Relaxed surfaces of SrCu2Ga (R-3m)

Miller indices refer to the conventional cell with roughly a = 4.3 Å, c = 15.9 Å. A slab's termination, or an adsorbate's site, needn't be the most stable one. Unless it was free, the lattice is the bulk crystal's, which may come from another functional.

A (0001) slab with Sr beyond the crystal's formula (Cu4Ga2Sr3), relaxed in r2SCAN+rVV10:
9
Lattice="4.2229 0 0 -2.1115 3.6572 0 0 0 25.9772" pbc="T T F"
Sr 0 0 7.81
Cu 0 2.438 9.967
Ga 2.111 1.219 10.331
Cu 0 0 10.734
Sr 0 2.438 12.989
Cu 2.111 1.219 15.243
Ga 0 0 15.646
Cu 0 2.438 16.01
Sr 2.111 1.219 18.167

A (0001) slab with GaSr3 beyond the crystal's formula (Cu6Ga4Sr6), relaxed in r2SCAN+rVV10:
16
Lattice="4.2229 0 0 0 7.3143 0 0 0 25.9772" pbc="T T F"
Sr 2.111 3.629 7.886
Sr 0 7.253 8.194
Cu 0 2.487 9.961
Cu 2.111 6.071 10.06
Ga 2.111 1.222 10.273
Ga 0 4.898 10.506
Cu 2.111 3.644 10.842
Sr 0 2.438 12.989
Sr 2.111 6.095 12.989
Cu 2.111 1.233 15.135
Ga 0 7.292 15.471
Ga 2.111 3.654 15.704
Cu 2.111 6.119 15.917
Cu 0 2.389 16.016
Sr 0 4.938 17.783
Sr 2.111 1.247 18.091

A (0001) slab with Cu4Sr6 beyond the crystal's formula (Cu8Ga2Sr8), relaxed in r2SCAN+rVV10:
18
Lattice="4.2229 0 0 0 7.3143 0 0 0 31.2659" pbc="T T F"
Sr 2.111 5.184 8.644
Sr 0 1.488 9.492
Cu 0 4.435 10.75
Cu 2.111 3.294 10.956
Sr 2.111 5.998 12.787
Sr 0 2.41 13.169
Cu 0 4.879 15.19
Cu 2.111 1.221 15.395
Ga 0 0 15.633
Ga 2.111 3.657 15.633
Cu 2.111 6.094 15.871
Cu 0 2.435 16.075
Sr 0 4.905 18.097
Sr 2.111 1.316 18.479
Cu 2.111 4.021 20.31
Cu 0 2.879 20.516
Sr 0 5.827 21.774
Sr 2.111 2.13 22.622
